Relaxed structures from a DFT study of an N dangling bond (backed by three Ga) near the interface of SiO2 on the polar faces of GaN

They can include metastable forms and reference structures, such as a clean host or a free molecule. Learned potentials proposed many of the starting structures, and made any amorphous part.

A reaction's end (Ga79H7N75O73Si33, charge +1), relaxed in r2SCAN under constraints:
267
Lattice="11.4786 0 0 -0.4415 11.4701 0 0.483 -0.349 25.1699" pbc="T T T"
H 6.521 1.291 0.078
N 2.313 8.864 0.418
N 8.46 7.2 0.517
N 4.681 11.213 0.566
N 9.329 4.158 0.674
N 3.202 5.738 0.729
N 0.102 6.47 0.709
N 5.397 8.029 0.678
N 1.888 0.475 0.828
N 7.012 1.865 0.783
N 0.974 3.469 0.838
N 6.242 4.926 0.778
N 10.712 9.559 0.813
N 7.713 10.351 0.837
N 10.281 1.17 0.865
N 4.051 2.755 0.948
Ga 4.075 9.402 1.208
Ga 8.873 2.374 1.311
Ga 8.019 5.439 1.309
Ga 1.861 7.072 1.269
Ga 10.257 7.735 1.266
Ga 7.196 8.54 1.337
Ga 1.026 10.099 1.315
Ga 3.714 0.906 1.354
Ga 11.082 4.725 1.357
Ga 4.961 6.232 1.413
Ga 6.783 0.049 1.534
Ga 0.527 1.706 1.485
Ga 5.821 3.2 1.504
Ga 2.708 4.012 1.466
Ga 9.454 10.874 1.49
N 1.875 7.049 3.245
N 10.234 7.774 3.243
N 4.076 9.331 3.203
N 3.663 0.894 3.321
N 8.889 2.418 3.297
N 11.113 4.715 3.308
N 8.039 5.494 3.267
N 4.959 6.265 3.331
N 7.173 8.531 3.281
N 1.007 10.074 3.269
N 6.735 0.096 3.424
N 0.549 1.674 3.4
N 5.836 3.199 3.416
N 2.734 3.981 3.382
N 9.398 10.835 3.407
Ga 9.343 4.209 3.943
Ga 0.095 6.514 3.91
Ga 5.394 8.059 3.939
Ga 2.33 8.817 3.93
Ga 1.885 0.382 3.965
Ga 10.244 1.171 4
Ga 7.159 1.911 4.016
Ga 4.057 2.685 4.013
Ga 0.964 3.468 4.002
Ga 6.29 4.998 3.992
Ga 3.186 5.774 3.968
Ga 8.494 7.256 3.953
Ga 10.731 9.539 3.953
Ga 7.637 10.291 4.016
Ga 4.505 11.076 3.997
N 1.874 0.377 5.912
N 10.257 1.159 5.947
N 7.15 1.912 5.943
N 0.973 3.454 5.926
N 9.347 4.225 5.894
N 6.282 4.996 5.93
N 3.207 5.758 5.903
N 0.106 6.512 5.875
N 8.487 7.268 5.905
N 5.407 8.048 5.901
N 2.334 8.823 5.888
N 10.732 9.551 5.899
N 4.519 11.084 5.941
N 4.056 2.688 5.954
N 7.622 10.31 5.95
Ga 8.917 2.442 6.547
Ga 11.121 4.72 6.533
Ga 1.884 7.033 6.514
Ga 10.254 7.784 6.547
Ga 6.736 0.123 6.581
Ga 3.625 0.89 6.574
Ga 0.567 1.664 6.567
Ga 5.836 3.211 6.571
Ga 2.725 3.987 6.567
Ga 8.037 5.495 6.595
Ga 4.964 6.267 6.585
Ga 7.17 8.533 6.593
Ga 4.091 9.302 6.593
Ga 1 10.075 6.582
Ga 9.403 10.815 6.558
N 1.913 7.036 8.437
N 6.747 0.127 8.533
N 3.625 0.891 8.518
N 0.587 1.655 8.52
N 8.904 2.44 8.469
N 5.826 3.216 8.511
N 2.699 3.999 8.503
N 11.121 4.703 8.473
N 4.973 6.262 8.543
N 10.247 7.787 8.495
N 7.181 8.542 8.549
N 9.421 10.8 8.501
N 8.017 5.495 8.555
N 4.111 9.303 8.558
N 1.001 10.081 8.555
Ga 10.252 1.162 9.029
Ga 0.143 6.508 9.008
Ga 7.148 1.936 9.146
Ga 4.031 2.719 9.08
Ga 9.356 4.207 9.141
Ga 4.528 11.12 9.143
Ga 1.888 0.386 9.242
Ga 0.956 3.446 9.195
Ga 3.197 5.761 9.19
Ga 8.498 7.268 9.21
Ga 5.443 8.015 9.226
Ga 2.318 8.784 9.158
Ga 10.734 9.531 9.22
Ga 7.66 10.329 9.179
Ga 6.249 4.973 9.252
N 10.218 1.173 10.902
N 0.213 6.509 10.87
N 3.973 2.749 10.962
N 7.113 1.945 11.091
N 9.342 4.194 11.076
N 3.213 5.754 11.112
N 2.359 8.788 11.103
N 7.728 10.355 11.123
N 4.522 11.14 11.124
N 0.886 3.417 11.215
N 8.497 7.256 11.184
N 5.472 8.04 11.242
N 1.915 0.396 11.292
N 6.204 4.944 11.261
N 10.779 9.475 11.259
Ga 4.114 9.329 11.503
Ga 11.093 4.831 11.612
Ga 6.789 0.148 11.715
Ga 0.418 1.56 11.723
Ga 8.909 2.405 11.68
Ga 5.707 3.108 11.741
Ga 10.338 7.581 11.682
Ga 9.526 10.896 11.69
Ga 3.735 1.037 11.755
Ga 2.702 3.988 11.807
Ga 8.005 5.437 11.784
Ga 1.879 6.987 11.799
Ga 7.262 8.605 11.898
Ga 1.084 10.024 11.934
Ga 4.901 6.254 11.971
O 10.621 6.034 13.06
O 10.968 0.33 13.191
O 4.88 2.034 13.218
H 2.709 3.927 13.332
H 1.664 6.924 13.307
O 8.937 1.984 13.443
O 6.654 -0.171 13.457
O 8.175 5.299 13.574
O 7.415 8.926 13.69
O 1.473 9.77 13.678
O 4.802 6.355 13.796
Si 9.83 0.925 14.264
Si 9.6 5.571 14.253
Si 7.088 10.347 14.412
Si 4.966 2.417 14.823
O 8.516 11.107 14.752
O 6.064 3.631 14.88
O 3.171 8.071 14.907
O 10.139 4.239 14.969
Si 2.401 9.492 14.951
O 3.568 10.634 14.956
Si 3.94 6.665 15.129
O 3.516 2.903 15.347
O 2.827 5.48 15.348
O 9.634 6.82 15.284
O 10.586 1.674 15.48
O 0.985 3.5 15.691
O 6.124 10.231 15.724
O 5.444 1.192 15.755
Si 10.897 3.201 15.943
Si 2.498 4.013 15.943
O 7.383 5.837 16.05
Si 4.757 11.07 15.976
Si 6.784 4.309 16.169
O 1.567 9.572 16.323
Si 8.534 6.941 16.45
O 4.801 6.789 16.54
O 7.908 3.288 16.713
O 8.209 8.522 16.67
O 10.527 9.871 16.868
O 5.628 4.44 17.306
O 10.357 3.35 17.483
O 2.626 4.084 17.534
Si 0.52 9.592 17.522
Si 9.047 9.648 17.497
O 4.25 10.781 17.488
O 8.136 10.972 17.69
Si 5.281 5.936 17.855
O 9.13 6.473 17.882
Si 8.826 3.202 18.054
O 0.55 8.165 18.316
O 0.932 10.791 18.557
O 6.609 6.429 18.699
O 8.578 1.82 18.841
Si 2.761 4.858 18.924
O 4.069 5.821 18.915
Si 4.899 -0.202 19.013
Si 8.03 0.313 18.997
O 9.406 9.199 19.024
O 8.362 4.361 19.102
Si 8.143 5.969 19.068
O 6.439 0.25 19.16
O 1.467 5.784 19.222
O 4.014 1.14 19.272
Si 1.006 7.287 19.601
O 2.943 3.655 19.979
O 4.046 10.034 20.016
Si 1.222 -0.146 20.085
O 1.692 1.39 20.327
Si 3.166 2.094 20.273
O 2.286 8.022 20.265
Si 9.454 10.107 20.372
O 8.174 11.086 20.351
O 8.605 6.616 20.473
O 10.724 11.099 20.522
O 11.245 7.135 20.66
Si 2.891 9.356 20.944
O 1.71 10.452 21.078
Si 9.781 7.367 21.294
O 9.483 8.95 21.493
O 4.065 2.193 21.639
O 5.402 -0.016 22.328
O 3.264 8.924 22.485
Si 4.837 1.395 22.765
O 9.682 6.761 22.834
O 5.736 8.87 23.334
O 6.146 2.211 23.542
O 11.074 4.561 23.537
O 1.135 7.626 23.504
O 9.772 2.201 23.596
O 4.893 4.309 23.597
O 8.392 4.404 23.56
O 2.322 4.991 23.565
O 1.125 1.187 23.708
O 6.984 6.481 23.69
O 7.767 -0.28 23.751
O 4.324 6.802 23.762
O 8.262 8.609 23.839
Si 2.279 8.702 23.771
Ga 5.6 10.58 23.763
O 9.896 10.619 23.8
O 3.716 1.02 23.913
H 6.885 1.696 23.944
Ga 0.764 5.879 23.921
O 1.628 10.199 23.857
Si 9.797 3.743 24.023
Ga 6.65 4.329 24.013
Si 8.559 7.038 23.954
Ga 10.858 0.861 24.061
Si 3.764 5.314 24.113
Si 5.733 7.512 24.093
Si 2.309 0.274 24.243
Si 8.433 10.153 24.232
H 1.481 3.079 24.984
H 11.137 9.324 24.966
H 4.557 2.469 25.106

A reaction's end (Ga79H7N75O73Si33, charge +1), relaxed in HSE06:
267
Lattice="11.4786 0 0 -0.4415 11.4701 0 0.483 -0.349 25.1699" pbc="T T T"
N 2.297 8.87 0.429
N 8.462 7.229 0.502
N 4.596 11.132 0.606
N 9.368 4.18 0.651
N 6.249 4.899 0.724
N 3.215 5.753 0.711
N 0.102 6.495 0.702
N 5.412 8.026 0.689
N 1.894 0.487 0.842
N 1.006 3.487 0.846
N 10.707 9.59 0.822
N 7.716 10.381 0.835
N 10.311 1.215 0.892
N 7.184 1.941 0.905
N 4.107 2.741 0.963
Ga 4.069 9.363 1.22
Ga 8.001 5.462 1.273
Ga 1.872 7.081 1.263
Ga 10.255 7.76 1.264
Ga 7.191 8.569 1.334
Ga 1.031 10.11 1.321
Ga 6.747 0.127 1.411
Ga 3.724 0.902 1.369
Ga 2.761 4.017 1.442
Ga 11.126 4.757 1.361
Ga 4.989 6.221 1.371
Ga 0.576 1.726 1.514
Ga 8.958 2.441 1.455
Ga 5.869 3.211 1.532
Ga 9.448 10.899 1.507
N 8.057 5.508 3.24
N 1.89 7.06 3.238
N 10.247 7.792 3.239
N 4.086 9.331 3.213
N 3.675 0.905 3.333
N 11.135 4.736 3.304
N 4.982 6.268 3.303
N 7.187 8.552 3.274
N 1.018 10.087 3.274
N 6.747 0.133 3.352
N 0.576 1.691 3.417
N 8.947 2.452 3.38
N 5.863 3.209 3.435
N 2.76 3.992 3.366
N 9.412 10.863 3.412
Ga 3.21 5.786 3.949
Ga 0.115 6.537 3.906
Ga 8.504 7.276 3.938
Ga 5.407 8.063 3.924
Ga 2.343 8.828 3.931
Ga 1.909 0.389 3.974
Ga 10.285 1.183 4.037
Ga 7.181 1.915 4.018
Ga 4.077 2.695 4.01
Ga 0.994 3.49 4.001
Ga 9.37 4.255 3.97
Ga 6.309 5.013 3.985
Ga 10.741 9.556 3.952
Ga 7.631 10.328 3.983
Ga 4.536 11.089 3.97
N 1.89 0.389 5.916
N 7.17 1.924 5.942
N 4.073 2.702 5.95
N 0.991 3.471 5.922
N 9.366 4.253 5.907
N 6.301 5.012 5.921
N 3.224 5.772 5.888
N 0.121 6.529 5.868
N 8.501 7.283 5.891
N 5.421 8.058 5.888
N 2.345 8.836 5.885
N 10.743 9.565 5.894
N 7.632 10.33 5.925
N 4.54 11.097 5.922
N 10.281 1.172 5.968
Ga 8.934 2.46 6.543
Ga 11.143 4.74 6.534
Ga 1.901 7.046 6.505
Ga 10.266 7.798 6.538
Ga 6.751 0.136 6.572
Ga 3.647 0.9 6.56
Ga 0.592 1.681 6.571
Ga 5.853 3.226 6.559
Ga 2.745 4.004 6.558
Ga 8.049 5.517 6.595
Ga 4.979 6.28 6.573
Ga 7.183 8.552 6.572
Ga 4.107 9.316 6.575
Ga 1.012 10.087 6.578
Ga 9.412 10.825 6.552
N 1.924 7.047 8.427
N 6.761 0.14 8.52
N 3.64 0.903 8.504
N 0.605 1.67 8.519
N 8.918 2.456 8.462
N 5.841 3.231 8.499
N 2.714 4.012 8.492
N 11.137 4.717 8.47
N 8.029 5.511 8.55
N 4.986 6.274 8.529
N 10.26 7.8 8.485
N 7.195 8.557 8.529
N 4.124 9.316 8.542
N 1.013 10.094 8.546
N 9.432 10.811 8.492
Ga 10.266 1.175 9.014
Ga 0.155 6.522 9.001
Ga 7.161 1.95 9.131
Ga 4.046 2.73 9.062
Ga 9.369 4.223 9.13
Ga 2.33 8.797 9.141
Ga 4.543 11.133 9.125
Ga 1.905 0.396 9.23
Ga 0.972 3.462 9.188
Ga 6.261 4.987 9.241
Ga 3.211 5.774 9.175
Ga 8.509 7.285 9.198
Ga 5.458 8.027 9.205
Ga 10.746 9.543 9.209
Ga 7.671 10.342 9.165
N 10.231 1.185 10.886
N 3.985 2.76 10.942
N 0.218 6.521 10.863
N 7.122 1.957 11.074
N 9.352 4.207 11.063
N 3.224 5.766 11.095
N 2.371 8.802 11.085
N 7.739 10.369 11.107
N 4.532 11.151 11.102
N 0.893 3.43 11.203
N 6.214 4.956 11.248
N 8.507 7.271 11.17
N 5.481 8.052 11.219
N 10.789 9.486 11.243
N 1.928 0.406 11.28
Ga 4.125 9.341 11.468
Ga 11.1 4.844 11.603
Ga 6.797 0.16 11.693
Ga 3.746 1.049 11.733
Ga 0.431 1.572 11.699
Ga 8.919 2.416 11.658
Ga 5.716 3.119 11.72
Ga 10.345 7.595 11.667
Ga 9.537 10.909 11.67
Ga 2.712 3.999 11.783
Ga 8.016 5.45 11.769
Ga 1.891 7 11.778
Ga 7.268 8.621 11.878
Ga 1.094 10.034 11.921
Ga 4.91 6.268 11.956
O 10.622 6.042 13.052
O 10.964 0.336 13.169
O 4.875 2.049 13.199
H 2.723 3.929 13.312
H 1.671 6.935 13.29
O 6.647 -0.159 13.432
O 8.948 1.993 13.417
O 8.184 5.306 13.556
O 7.406 8.949 13.666
O 1.483 9.762 13.663
O 4.789 6.377 13.779
Si 9.829 0.931 14.239
Si 9.602 5.575 14.243
Si 7.079 10.365 14.387
O 8.506 11.123 14.725
Si 4.95 2.412 14.807
O 6.054 3.618 14.886
O 3.151 8.056 14.923
O 10.138 4.247 14.965
Si 2.384 9.476 14.951
O 3.552 10.612 14.975
Si 3.929 6.655 15.117
O 3.5 2.899 15.325
O 2.819 5.468 15.311
O 9.617 6.815 15.283
O 10.585 1.676 15.455
O 5.414 1.184 15.733
O 0.975 3.495 15.681
O 6.119 10.244 15.7
Si 10.889 3.198 15.93
Si 2.487 4.011 15.921
O 7.376 5.809 16.045
Si 4.747 11.064 15.973
Si 6.774 4.287 16.175
O 1.526 9.549 16.306
Si 8.518 6.917 16.448
O 4.789 6.755 16.531
O 7.895 3.265 16.719
O 8.182 8.492 16.679
O 10.494 9.837 16.862
O 5.625 4.419 17.313
O 10.345 3.328 17.469
O 2.619 4.105 17.506
Si 0.488 9.567 17.51
Si 9.018 9.622 17.495
O 4.268 10.782 17.492
O 8.113 10.948 17.697
Si 5.272 5.913 17.851
O 9.115 6.442 17.875
Si 8.821 3.179 18.049
O 0.531 8.15 18.318
O 0.893 10.774 18.531
O 6.602 6.401 18.694
O 8.579 1.799 18.842
Si 2.751 4.847 18.91
O 4.063 5.803 18.913
Si 4.894 -0.209 19.021
Si 8.019 0.295 19
O 9.381 9.181 19.02
O 8.363 4.335 19.103
Si 8.133 5.941 19.062
O 6.433 0.244 19.179
O 1.462 5.776 19.216
O 4 1.122 19.276
Si 0.997 7.274 19.599
O 2.913 3.63 19.942
O 4.038 10.018 20.007
Si 1.203 -0.161 20.056
O 1.657 1.376 20.284
Si 3.136 2.075 20.265
O 2.27 8.015 20.261
Si 9.446 10.086 20.362
O 8.176 11.079 20.355
O 8.602 6.59 20.462
O 10.71 11.08 20.51
O 11.237 7.106 20.661
Si 2.878 9.351 20.934
O 1.694 10.443 21.045
Si 9.771 7.343 21.285
O 9.486 8.926 21.475
O 3.974 2.176 21.646
O 5.37 0.035 22.341
O 3.247 8.927 22.473
Si 4.852 1.479 22.779
O 9.651 6.747 22.83
H 9.079 1.927 22.989
O 5.756 8.968 23.429
O 6.081 2.242 23.529
O 9.852 2.214 23.498
O 8.333 4.256 23.53
O 4.881 4.448 23.505
O 11.067 4.58 23.514
O 1.105 7.681 23.522
O 2.317 5.074 23.556
O 1.159 1.22 23.727
O 7.002 6.562 23.671
O 7.805 -0.196 23.794
O 4.305 6.904 23.794
Si 2.286 8.722 23.776
O 8.315 8.673 23.812
Ga 5.608 10.707 23.791
O 9.898 10.658 23.784
O 3.729 1.057 23.943
Ga 0.762 5.928 23.916
Si 8.537 7.104 23.942
O 1.655 10.23 23.866
Si 9.779 3.847 24.045
Ga 6.56 4.013 23.967
Si 3.768 5.395 24.088
Si 5.752 7.56 24.092
Ga 10.959 0.808 24.15
Si 8.435 10.195 24.247
Si 2.354 0.298 24.259
H 1.514 3.084 24.995
H 11.144 9.339 24.975
H 7.588 1.545 25.056
H 4.647 2.402 25.118

A reaction's end (Ga79H7N75O73Si33, charge +1), relaxed in HSE06:
267
Lattice="11.4786 0 0 -0.4415 11.4701 0 0.483 -0.349 25.1699" pbc="T T T"
N 2.304 8.853 0.448
N 8.458 7.21 0.511
N 4.581 11.116 0.624
N 9.382 4.194 0.713
N 3.228 5.737 0.714
N 0.121 6.485 0.717
N 5.411 8.017 0.699
N 6.246 4.881 0.758
N 10.71 9.564 0.833
N 1.884 0.456 0.859
N 10.316 1.188 0.915
N 1.006 3.471 0.852
N 7.73 10.341 0.88
N 4.101 2.719 0.977
N 7.2 1.916 1.176
Ga 4.065 9.343 1.228
Ga 8.01 5.444 1.264
Ga 1.882 7.066 1.264
Ga 10.255 7.737 1.255
Ga 7.199 8.535 1.336
Ga 1.028 10.084 1.323
Ga 6.75 0.075 1.359
Ga 3.707 0.883 1.361
Ga 9.016 2.449 1.424
Ga 2.757 4.004 1.432
Ga 11.13 4.751 1.364
Ga 4.992 6.213 1.376
Ga 0.571 1.706 1.501
Ga 5.843 3.214 1.55
Ga 9.464 10.887 1.504
N 1.894 7.048 3.248
N 10.246 7.777 3.245
N 4.085 9.321 3.226
N 3.667 0.895 3.34
N 11.14 4.727 3.32
N 8.051 5.503 3.257
N 4.979 6.263 3.316
N 7.183 8.537 3.287
N 1.017 10.07 3.285
N 6.744 0.127 3.359
N 0.576 1.681 3.421
N 8.941 2.44 3.405
N 2.756 3.983 3.366
N 9.417 10.845 3.424
N 5.854 3.204 3.474
Ga 0.118 6.528 3.905
Ga 8.505 7.267 3.942
Ga 5.406 8.055 3.93
Ga 2.341 8.815 3.935
Ga 1.901 0.374 3.97
Ga 10.296 1.159 4.029
Ga 7.176 1.903 4.022
Ga 4.055 2.682 4.012
Ga 0.992 3.479 3.998
Ga 9.371 4.264 3.962
Ga 6.31 5.022 3.991
Ga 3.209 5.774 3.951
Ga 10.743 9.535 3.952
Ga 7.641 10.307 3.972
Ga 4.522 11.079 3.964
N 1.887 0.38 5.92
N 0.991 3.462 5.927
N 9.363 4.242 5.909
N 6.297 5.004 5.932
N 3.221 5.763 5.895
N 0.12 6.522 5.875
N 8.499 7.276 5.9
N 5.418 8.05 5.897
N 2.343 8.828 5.894
N 10.741 9.556 5.9
N 7.627 10.324 5.923
N 4.54 11.091 5.923
N 10.277 1.165 5.968
N 7.167 1.916 5.95
N 4.069 2.694 5.956
Ga 8.933 2.452 6.544
Ga 11.145 4.732 6.53
Ga 1.9 7.038 6.506
Ga 10.265 7.79 6.54
Ga 9.409 10.816 6.547
Ga 6.747 0.126 6.574
Ga 3.643 0.891 6.56
Ga 0.592 1.674 6.569
Ga 5.849 3.218 6.563
Ga 2.742 3.998 6.56
Ga 8.047 5.51 6.596
Ga 4.973 6.274 6.577
Ga 7.179 8.543 6.572
Ga 4.104 9.308 6.577
Ga 1.009 10.079 6.579
N 1.922 7.041 8.431
N 6.758 0.133 8.523
N 3.638 0.896 8.506
N 0.6 1.663 8.519
N 8.915 2.449 8.463
N 5.838 3.224 8.503
N 2.711 4.005 8.498
N 11.133 4.71 8.47
N 4.982 6.267 8.536
N 10.256 7.794 8.489
N 7.191 8.552 8.531
N 4.122 9.311 8.545
N 1.01 10.088 8.55
N 9.428 10.806 8.491
N 8.026 5.504 8.552
Ga 10.263 1.167 9.015
Ga 0.152 6.517 8.997
Ga 7.158 1.943 9.133
Ga 4.044 2.722 9.064
Ga 9.366 4.217 9.13
Ga 2.328 8.792 9.141
Ga 4.54 11.127 9.129
Ga 1.901 0.39 9.233
Ga 0.967 3.453 9.188
Ga 6.258 4.98 9.244
Ga 3.207 5.768 9.176
Ga 8.506 7.28 9.199
Ga 5.455 8.023 9.208
Ga 10.743 9.538 9.211
Ga 7.668 10.335 9.168
N 10.228 1.179 10.886
N 3.982 2.754 10.945
N 0.216 6.516 10.86
N 7.119 1.952 11.075
N 9.351 4.202 11.062
N 3.22 5.76 11.102
N 2.369 8.798 11.086
N 7.737 10.364 11.11
N 4.529 11.146 11.106
N 0.889 3.424 11.207
N 6.212 4.95 11.249
N 8.502 7.267 11.17
N 5.478 8.048 11.22
N 10.786 9.481 11.246
N 1.926 0.403 11.28
Ga 4.123 9.337 11.475
Ga 11.097 4.84 11.602
Ga 6.796 0.156 11.698
Ga 3.745 1.044 11.74
Ga 0.426 1.563 11.708
Ga 8.917 2.411 11.659
Ga 5.715 3.114 11.727
Ga 10.341 7.59 11.669
Ga 9.534 10.904 11.674
Ga 2.71 3.991 11.78
Ga 8.014 5.446 11.769
Ga 1.887 6.999 11.768
Ga 7.265 8.617 11.884
Ga 1.092 10.031 11.923
Ga 4.912 6.264 11.959
O 10.621 6.05 13.043
O 10.967 0.339 13.167
O 4.873 2.05 13.2
H 2.719 3.917 13.312
H 1.66 6.935 13.286
O 6.646 -0.16 13.436
O 8.947 1.989 13.416
O 8.189 5.301 13.554
O 7.398 8.947 13.671
O 1.488 9.771 13.662
O 4.793 6.376 13.778
Si 9.831 0.931 14.241
Si 9.607 5.575 14.239
Si 7.077 10.364 14.395
O 8.51 11.119 14.717
Si 4.955 2.421 14.809
O 6.057 3.629 14.871
O 10.161 4.244 14.936
O 3.152 8.06 14.9
Si 2.39 9.484 14.951
O 3.559 10.619 14.975
Si 3.929 6.661 15.114
O 3.508 2.911 15.327
O 2.817 5.473 15.299
O 9.626 6.815 15.275
O 10.589 1.679 15.451
O 5.422 1.193 15.732
O 0.987 3.492 15.676
O 6.117 10.252 15.707
Si 10.9 3.203 15.921
Si 2.492 4.019 15.928
O 7.373 5.832 16.026
Si 4.746 11.075 15.983
Si 6.779 4.307 16.159
O 1.538 9.552 16.306
Si 8.523 6.929 16.438
O 4.783 6.766 16.526
O 7.91 3.293 16.689
O 8.198 8.505 16.662
O 10.51 9.846 16.858
O 5.629 4.433 17.296
O 10.355 3.353 17.453
O 2.619 4.126 17.51
Si 0.501 9.574 17.514
Si 9.033 9.63 17.491
O 4.254 10.807 17.498
O 8.123 10.951 17.679
Si 5.276 5.924 17.846
O 9.12 6.449 17.861
Si 8.828 3.195 18.028
O 0.544 8.154 18.312
O 0.91 10.78 18.534
O 6.609 6.415 18.678
O 8.591 1.804 18.789
Si 2.759 4.86 18.921
O 4.073 5.813 18.911
Si 4.902 -0.191 19.031
Si 8.03 0.306 18.981
O 9.393 9.187 19.014
O 8.36 4.345 19.081
Si 8.139 5.953 19.052
O 6.444 0.255 19.153
O 1.473 5.791 19.232
O 4.02 1.142 19.311
Si 1.001 7.29 19.606
O 2.932 3.642 19.949
O 4.05 10.031 20.012
Si 1.209 -0.147 20.058
O 1.656 1.394 20.273
Si 3.136 2.088 20.291
O 2.271 8.04 20.264
O 8.178 11.087 20.332
O 8.607 6.603 20.448
Si 9.447 10.097 20.357
O 10.718 11.079 20.503
O 11.235 7.133 20.656
Si 2.885 9.373 20.94
H 7.562 2.883 21.085
O 1.709 10.473 21.052
Si 9.767 7.359 21.285
O 9.468 8.941 21.474
H 7.626 2.353 21.605
O 3.937 2.187 21.695
O 5.4 0.072 22.338
O 3.256 8.949 22.477
Si 4.816 1.475 22.822
O 9.649 6.76 22.818
O 5.737 8.98 23.441
O 4.961 4.527 23.481
O 1.15 7.629 23.515
O 9.782 2.234 23.641
O 11.062 4.596 23.556
O 2.348 5.028 23.569
O 5.977 2.245 23.666
O 8.365 4.425 23.668
O 6.973 6.579 23.663
O 1.122 1.177 23.756
O 4.269 6.935 23.819
O 8.313 8.649 23.846
Si 2.304 8.692 23.78
Ga 5.603 10.721 23.79
O 9.901 10.654 23.849
O 7.781 -0.21 23.939
Ga 0.784 5.886 23.921
Si 8.526 7.061 23.936
O 1.624 10.176 23.893
O 3.7 0.979 23.958
Ga 6.61 3.99 23.965
Ga 10.854 0.891 24.093
Si 9.793 3.774 24.052
Si 3.795 5.394 24.082
Si 5.737 7.57 24.096
Si 2.305 0.251 24.267
Si 8.445 10.171 24.282
H 1.499 3.066 25.001
H 11.142 9.339 24.988
H 4.709 2.383 25.134
